Relaxed surfaces of Ga2Pd5Si (Pbam)

Miller indices refer to the conventional cell with roughly a = 5.4 Å, b = 10.3 Å, c = 4.0 Å. A slab's termination, or an adsorbate's site, needn't be the most stable one. Unless it was free, the lattice is the bulk crystal's, which may come from another functional.

A (201) slab with H added as an adsorbate (16 Ga, 1 H, 40 Pd and 8 Si atoms), relaxed in RPBE with the first 32 atoms held:
65
Lattice="9.9107 0 0 0 10.6067 0 0 0 22.4737" pbc="T T F"
Ga 0.165 1.836 5.749
Ga 5.121 3.468 5.749
Pd 2.736 2.231 6.074
Pd 7.691 3.072 6.074
Pd 5.462 0.91 6.162
Pd 0.506 4.393 6.162
Pd 8.311 0.125 6.648
Pd 3.355 5.178 6.648
Si 8.261 5.34 6.687
Si 3.305 10.57 6.687
Pd 6.032 6.333 6.834
Pd 1.077 9.577 6.834
Ga 1.272 6.955 6.86
Ga 6.227 8.955 6.86
Pd 8.581 7.723 6.996
Pd 3.625 8.187 6.996
Ga 6.861 1.64 8.161
Ga 1.905 3.663 8.161
Pd 9.403 2.458 8.376
Pd 4.447 2.845 8.376
Si 9.694 0.039 8.638
Pd 2.054 1.016 8.599
Pd 7.01 4.288 8.599
Si 4.739 5.264 8.638
Pd 9.736 5.371 8.735
Pd 4.781 10.539 8.735
Pd 2.524 6.291 9.195
Pd 7.479 9.619 9.195
Ga 7.729 6.936 9.355
Pd 5.176 7.53 9.361
Pd 0.221 8.38 9.361
Ga 2.774 8.974 9.355
Pd 6.244 2.228 10.605
Pd 1.273 3.091 10.603
Ga 8.637 3.663 10.612
Ga 3.672 1.663 10.659
Pd 8.896 0.98 10.775
Pd 3.94 4.327 10.777
Pd 6.637 5.246 11.229
Pd 1.686 0.079 11.255
Si 1.733 5.337 11.337
Si 6.673 10.566 11.323
Pd 9.388 6.275 11.387
Pd 4.41 9.591 11.364
Pd 2.024 7.745 11.607
Pd 6.983 8.149 11.593
Ga 4.558 6.936 11.829
Ga 9.519 8.948 11.823
Pd 7.811 2.878 12.962
Pd 5.366 1.046 13.116
Ga 0.207 1.639 13.124
Pd 2.783 2.437 13.088
Ga 5.199 3.643 13.088
Si 3.153 0.039 13.279
Pd 0.455 4.294 13.255
Si 8.098 5.256 13.278
Pd 8.036 10.469 13.319
Pd 3.071 5.414 13.381
Pd 5.941 6.177 13.82
Pd 0.991 9.71 13.822
Pd 8.68 7.517 13.897
Pd 3.728 8.385 13.894
H 2.095 3.973 14.058
Ga 6.292 8.734 14.216
Ga 1.344 7.171 14.255

A (201) slab with H added as an adsorbate (16 Ga, 1 H, 40 Pd and 8 Si atoms), relaxed in RPBE with the first 32 atoms held:
65
Lattice="9.9107 0 0 0 10.6067 0 0 0 22.4737" pbc="T T F"
Ga 0.165 1.836 5.749
Ga 5.121 3.468 5.749
Pd 2.736 2.231 6.074
Pd 7.691 3.072 6.074
Pd 5.462 0.91 6.162
Pd 0.506 4.393 6.162
Pd 8.311 0.125 6.648
Pd 3.355 5.178 6.648
Si 8.261 5.34 6.687
Si 3.305 10.57 6.687
Pd 6.032 6.333 6.834
Pd 1.077 9.577 6.834
Ga 1.272 6.955 6.86
Ga 6.227 8.955 6.86
Pd 8.581 7.723 6.996
Pd 3.625 8.187 6.996
Ga 6.861 1.64 8.161
Ga 1.905 3.663 8.161
Pd 9.403 2.458 8.376
Pd 4.447 2.845 8.376
Si 9.694 0.039 8.638
Pd 2.054 1.016 8.599
Pd 7.01 4.288 8.599
Si 4.739 5.264 8.638
Pd 9.736 5.371 8.735
Pd 4.781 10.539 8.735
Pd 2.524 6.291 9.195
Pd 7.479 9.619 9.195
Ga 7.729 6.936 9.355
Pd 5.176 7.53 9.361
Pd 0.221 8.38 9.361
Ga 2.774 8.974 9.355
Ga 3.679 1.618 10.615
Pd 6.233 2.221 10.621
Pd 1.27 3.088 10.621
Ga 8.631 3.679 10.614
Pd 8.893 0.997 10.77
Pd 3.919 4.311 10.789
Pd 1.671 0.058 11.247
Pd 6.611 5.231 11.272
Si 6.68 10.57 11.332
Si 1.716 5.336 11.359
Pd 9.341 6.308 11.373
Pd 4.399 9.569 11.395
Pd 2.01 7.747 11.583
Pd 6.946 8.143 11.582
Ga 4.529 6.911 11.747
Ga 9.492 8.956 11.805
Pd 2.83 2.374 12.975
Pd 7.802 2.903 12.972
Ga 0.251 1.675 13.085
Ga 5.2 3.607 13.074
Pd 5.388 0.978 13.168
Pd 0.433 4.339 13.194
Si 8.065 5.285 13.307
Pd 8.105 10.526 13.314
Si 3.141 10.587 13.3
Pd 3.151 5.397 13.38
Pd 5.888 6.303 13.839
Pd 1.003 9.607 13.809
Pd 8.581 7.564 13.899
Pd 3.704 8.276 13.937
Ga 1.197 7.027 14.124
Ga 6.261 8.906 14.158
H 4.195 6.53 14.558

A (201) slab with S added as an adsorbate (16 Ga, 40 Pd, 1 S and 8 Si atoms), relaxed in RPBE with the first 32 atoms held:
65
Lattice="9.9107 0 0 0 10.6067 0 0 0 22.4737" pbc="T T F"
Ga 0.165 1.836 5.749
Ga 5.121 3.468 5.749
Pd 2.736 2.231 6.074
Pd 7.691 3.072 6.074
Pd 5.462 0.91 6.162
Pd 0.506 4.393 6.162
Pd 8.311 0.125 6.648
Pd 3.355 5.178 6.648
Si 8.261 5.34 6.687
Si 3.305 10.57 6.687
Pd 6.032 6.333 6.834
Pd 1.077 9.577 6.834
Ga 1.272 6.955 6.86
Ga 6.227 8.955 6.86
Pd 8.581 7.723 6.996
Pd 3.625 8.187 6.996
Ga 6.861 1.64 8.161
Ga 1.905 3.663 8.161
Pd 9.403 2.458 8.376
Pd 4.447 2.845 8.376
Si 9.694 0.039 8.638
Pd 2.054 1.016 8.599
Pd 7.01 4.288 8.599
Si 4.739 5.264 8.638
Pd 9.736 5.371 8.735
Pd 4.781 10.539 8.735
Pd 2.524 6.291 9.195
Pd 7.479 9.619 9.195
Ga 7.729 6.936 9.355
Pd 5.176 7.53 9.361
Pd 0.221 8.38 9.361
Ga 2.774 8.974 9.355
Ga 3.669 1.622 10.612
Pd 6.221 2.238 10.624
Pd 1.275 3.061 10.609
Ga 8.637 3.69 10.611
Pd 8.864 1.018 10.765
Pd 3.937 4.301 10.766
Pd 6.628 5.248 11.248
Pd 1.622 0.039 11.251
Si 1.692 5.325 11.302
Si 6.654 10.578 11.311
Pd 9.33 6.326 11.383
Pd 4.377 9.587 11.359
Pd 1.959 7.714 11.646
Pd 6.968 8.164 11.595
Ga 4.539 6.954 11.797
Ga 9.499 8.969 11.809
Pd 2.825 2.405 12.954
Pd 7.79 2.948 12.973
Pd 5.361 0.996 13.15
Ga 0.232 1.689 13.071
Ga 5.205 3.624 13.102
Si 3.11 0.03 13.244
Pd 0.455 4.326 13.163
Pd 3.173 5.346 13.276
Si 8.129 5.327 13.316
Pd 8.048 10.562 13.29
Pd 5.947 6.235 13.807
Pd 0.992 9.686 13.845
Pd 8.563 7.643 13.927
Pd 3.699 8.374 13.884
Ga 6.227 8.839 14.147
Ga 1.528 6.749 14.453
S 0.292 8.226 15.646

A (201) slab with S added as an adsorbate (16 Ga, 40 Pd, 1 S and 8 Si atoms), relaxed in RPBE with the first 32 atoms held:
65
Lattice="9.9107 0 0 0 10.6067 0 0 0 22.4737" pbc="T T F"
Ga 0.165 1.836 5.749
Ga 5.121 3.468 5.749
Pd 2.736 2.231 6.074
Pd 7.691 3.072 6.074
Pd 5.462 0.91 6.162
Pd 0.506 4.393 6.162
Pd 8.311 0.125 6.648
Pd 3.355 5.178 6.648
Si 8.261 5.34 6.687
Si 3.305 10.57 6.687
Pd 6.032 6.333 6.834
Pd 1.077 9.577 6.834
Ga 1.272 6.955 6.86
Ga 6.227 8.955 6.86
Pd 8.581 7.723 6.996
Pd 3.625 8.187 6.996
Ga 6.861 1.64 8.161
Ga 1.905 3.663 8.161
Pd 9.403 2.458 8.376
Pd 4.447 2.845 8.376
Si 9.694 0.039 8.638
Pd 2.054 1.016 8.599
Pd 7.01 4.288 8.599
Si 4.739 5.264 8.638
Pd 9.736 5.371 8.735
Pd 4.781 10.539 8.735
Pd 2.524 6.291 9.195
Pd 7.479 9.619 9.195
Ga 7.729 6.936 9.355
Pd 5.176 7.53 9.361
Pd 0.221 8.38 9.361
Ga 2.774 8.974 9.355
Ga 3.686 1.639 10.614
Pd 6.24 2.235 10.628
Pd 1.26 3.093 10.617
Ga 8.627 3.682 10.603
Pd 8.907 0.992 10.778
Pd 3.923 4.301 10.767
Pd 6.618 5.275 11.202
Pd 1.693 0.081 11.252
Si 1.729 5.349 11.328
Si 6.683 10.573 11.325
Pd 9.369 6.332 11.351
Pd 4.387 9.628 11.4
Pd 2.039 7.768 11.594
Pd 6.947 8.188 11.649
Ga 4.58 6.979 11.84
Ga 9.536 8.975 11.82
Pd 2.821 2.409 12.97
Pd 7.822 2.935 12.959
Pd 5.441 1.129 13.114
Ga 0.238 1.693 13.099
Ga 5.197 3.711 13.076
Pd 0.445 4.331 13.162
Si 8.113 5.31 13.244
Pd 3.13 5.432 13.311
Pd 8.094 10.511 13.304
Si 3.22 0.04 13.366
Pd 5.972 6.207 13.842
Pd 1.025 9.752 13.827
Pd 8.717 7.551 13.889
Pd 3.654 8.309 13.941
Ga 1.318 7.116 14.185
Ga 6.433 8.719 14.361
S 4.792 10.297 15.135

A (201) slab (16 Ga, 40 Pd and 8 Si atoms), relaxed in RPBE with the first 32 atoms held:
64
Lattice="9.9107 0 0 0 10.6067 0 0 0 22.4737" pbc="T T F"
Ga 0.165 1.836 5.749
Ga 5.121 3.468 5.749
Pd 2.736 2.231 6.074
Pd 7.691 3.072 6.074
Pd 5.462 0.91 6.162
Pd 0.506 4.393 6.162
Pd 8.311 0.125 6.648
Pd 3.355 5.178 6.648
Si 8.261 5.34 6.687
Si 3.305 10.57 6.687
Pd 6.032 6.333 6.834
Pd 1.077 9.577 6.834
Ga 1.272 6.955 6.86
Ga 6.227 8.955 6.86
Pd 8.581 7.723 6.996
Pd 3.625 8.187 6.996
Ga 6.861 1.64 8.161
Ga 1.905 3.663 8.161
Pd 9.403 2.458 8.376
Pd 4.447 2.845 8.376
Si 9.694 0.039 8.638
Pd 2.054 1.016 8.599
Pd 7.01 4.288 8.599
Si 4.739 5.264 8.638
Pd 9.736 5.371 8.735
Pd 4.781 10.539 8.735
Pd 2.524 6.291 9.195
Pd 7.479 9.619 9.195
Ga 7.729 6.936 9.355
Pd 5.176 7.53 9.361
Pd 0.221 8.38 9.361
Ga 2.774 8.974 9.355
Ga 3.683 1.631 10.621
Pd 6.235 2.231 10.612
Pd 1.28 3.073 10.612
Ga 8.638 3.673 10.621
Pd 8.886 0.994 10.775
Pd 3.93 4.311 10.775
Pd 1.67 0.064 11.235
Pd 6.625 5.241 11.237
Si 1.713 5.341 11.326
Si 6.668 10.571 11.326
Pd 9.352 6.321 11.373
Pd 4.397 9.591 11.373
Pd 2.006 7.758 11.596
Pd 6.961 8.153 11.596
Ga 4.546 6.944 11.812
Ga 9.501 8.969 11.811
Pd 2.822 2.417 12.975
Pd 7.776 2.891 12.976
Pd 5.372 1.026 13.134
Ga 0.221 1.655 13.108
Ga 5.176 3.651 13.108
Pd 0.416 4.278 13.132
Si 3.141 0.036 13.288
Si 8.097 5.272 13.289
Pd 3.092 5.425 13.32
Pd 8.047 10.49 13.319
Pd 5.941 6.217 13.813
Pd 0.985 9.7 13.812
Pd 8.671 7.538 13.897
Pd 3.714 8.376 13.898
Ga 1.333 7.147 14.22
Ga 6.287 8.772 14.22
